Relaxed structures from a DFT study of the reaction BH3(g) → BH2* + H* (dissociative adsorption) at the two atoms of one dimer (bare Si and bare Si) on otherwise H-covered Si(001)-2×1

They can include metastable forms and reference structures, such as a clean host or a free molecule. Learned potentials proposed many of the starting structures, and made any amorphous part.

A slab (BH49Si112), relaxed in r2SCAN+rVV10 with the first 64 atoms held:
162
Lattice="15.3748 0 0 0 15.3748 0 0 0 25" pbc="T T F"
H 1.922 0.789 6
H 5.766 0.789 6
H 9.609 0.789 6
H 13.453 0.789 6
H 1.922 3.055 6
H 5.766 3.055 6
H 9.609 3.055 6
H 13.453 3.055 6
H 1.922 4.633 6
H 5.766 4.633 6
H 9.609 4.633 6
H 13.453 4.633 6
H 1.922 6.899 6
H 5.766 6.899 6
H 9.609 6.899 6
H 13.453 6.899 6
H 1.922 8.476 6
H 5.766 8.476 6
H 9.609 8.476 6
H 13.453 8.476 6
H 1.922 10.742 6
H 5.766 10.742 6
H 9.609 10.742 6
H 13.453 10.742 6
H 1.922 12.32 6
H 5.766 12.32 6
H 9.609 12.32 6
H 13.453 12.32 6
H 1.922 14.586 6
H 5.766 14.586 6
H 9.609 14.586 6
H 13.453 14.586 6
Si 1.922 1.922 6.968
Si 5.766 1.922 6.968
Si 9.609 1.922 6.968
Si 13.453 1.922 6.968
Si 1.922 5.766 6.968
Si 5.766 5.766 6.968
Si 9.609 5.766 6.968
Si 13.453 5.766 6.968
Si 1.922 9.609 6.968
Si 5.766 9.609 6.968
Si 9.609 9.609 6.968
Si 13.453 9.609 6.968
Si 1.922 13.453 6.968
Si 5.766 13.453 6.968
Si 9.609 13.453 6.968
Si 13.453 13.453 6.968
Si 0 1.922 8.327
Si 3.844 1.922 8.327
Si 7.687 1.922 8.327
Si 11.531 1.922 8.327
Si 0 5.766 8.327
Si 3.844 5.766 8.327
Si 7.687 5.766 8.327
Si 11.531 5.766 8.327
Si 0 9.609 8.327
Si 3.844 9.609 8.327
Si 7.687 9.609 8.327
Si 11.531 9.609 8.327
Si 0 13.453 8.327
Si 3.844 13.453 8.327
Si 7.687 13.453 8.327
Si 11.531 13.453 8.327
Si 3.877 0 9.685
Si 7.656 0 9.685
Si 11.564 0 9.685
Si 15.343 0 9.684
Si 3.874 3.843 9.683
Si 7.65 3.841 9.678
Si 11.569 3.841 9.678
Si 15.341 3.844 9.685
Si 3.879 7.687 9.687
Si 7.663 7.687 9.691
Si 11.56 7.687 9.69
Si 15.339 7.687 9.687
Si 3.874 11.531 9.683
Si 7.649 11.534 9.678
Si 11.568 11.533 9.678
Si 15.341 11.531 9.685
Si 9.609 3.832 10.936
Si 9.608 11.543 10.936
Si 1.922 0 10.958
Si 9.61 0 10.961
Si 1.921 3.844 10.959
Si 1.921 7.687 10.959
Si 9.612 7.687 10.981
Si 1.921 11.531 10.959
Si 5.767 0 11.127
Si 13.454 0 11.125
Si 5.764 3.841 11.123
Si 13.452 3.845 11.127
Si 5.772 7.687 11.13
Si 13.449 7.687 11.134
Si 5.764 11.534 11.123
Si 13.452 11.53 11.127
Si 1.922 1.922 12.274
Si 9.611 1.925 12.27
Si 9.621 5.735 12.267
Si 1.92 5.766 12.275
Si 1.92 9.609 12.275
Si 9.621 9.639 12.267
Si 9.611 13.45 12.27
Si 1.922 13.453 12.274
Si 5.766 1.922 12.529
Si 13.454 1.922 12.526
Si 5.761 5.76 12.529
Si 13.447 5.762 12.536
Si 5.761 9.614 12.528
Si 13.447 9.612 12.536
Si 5.766 13.452 12.529
Si 13.454 13.453 12.526
Si 0.11 1.922 13.768
Si 3.734 1.922 13.768
Si 7.8 1.921 13.766
Si 11.423 1.921 13.764
Si 7.8 5.705 13.759
Si 11.414 5.747 13.781
Si 0.108 5.765 13.77
Si 3.732 5.764 13.771
Si 0.108 9.609 13.77
Si 3.732 9.61 13.771
Si 11.414 9.627 13.78
Si 7.8 9.67 13.759
Si 0.109 13.453 13.768
Si 3.734 13.453 13.769
Si 7.8 13.453 13.766
Si 11.423 13.453 13.765
Si 8.543 7.688 14.744
Si 0.717 0 14.987
Si 3.126 0 14.988
Si 8.409 0 14.983
Si 10.816 0 14.981
Si 0.716 3.843 14.989
Si 3.125 3.842 14.99
Si 8.422 3.818 15.017
Si 10.827 3.828 15.009
Si 0.717 7.687 14.99
Si 3.126 7.687 14.99
Si 10.887 7.687 14.988
Si 0.717 11.531 14.989
Si 3.125 11.533 14.99
Si 10.827 11.546 15.01
Si 8.422 11.556 15.017
H 8.347 7.687 16.338
H 0.182 0 16.381
H 3.662 0 16.381
H 7.872 -0.001 16.376
H 11.352 0 16.375
H 0.181 3.841 16.382
H 3.662 3.843 16.383
H 7.867 3.825 16.402
H 11.366 3.816 16.4
H 0.184 7.687 16.384
H 3.663 7.687 16.383
H 0.181 11.532 16.383
H 3.662 11.532 16.383
H 7.867 11.549 16.402
H 11.366 11.558 16.401
B 9.736 7.692 16.669
H 9.726 6.657 17.272
H 9.724 8.735 17.259
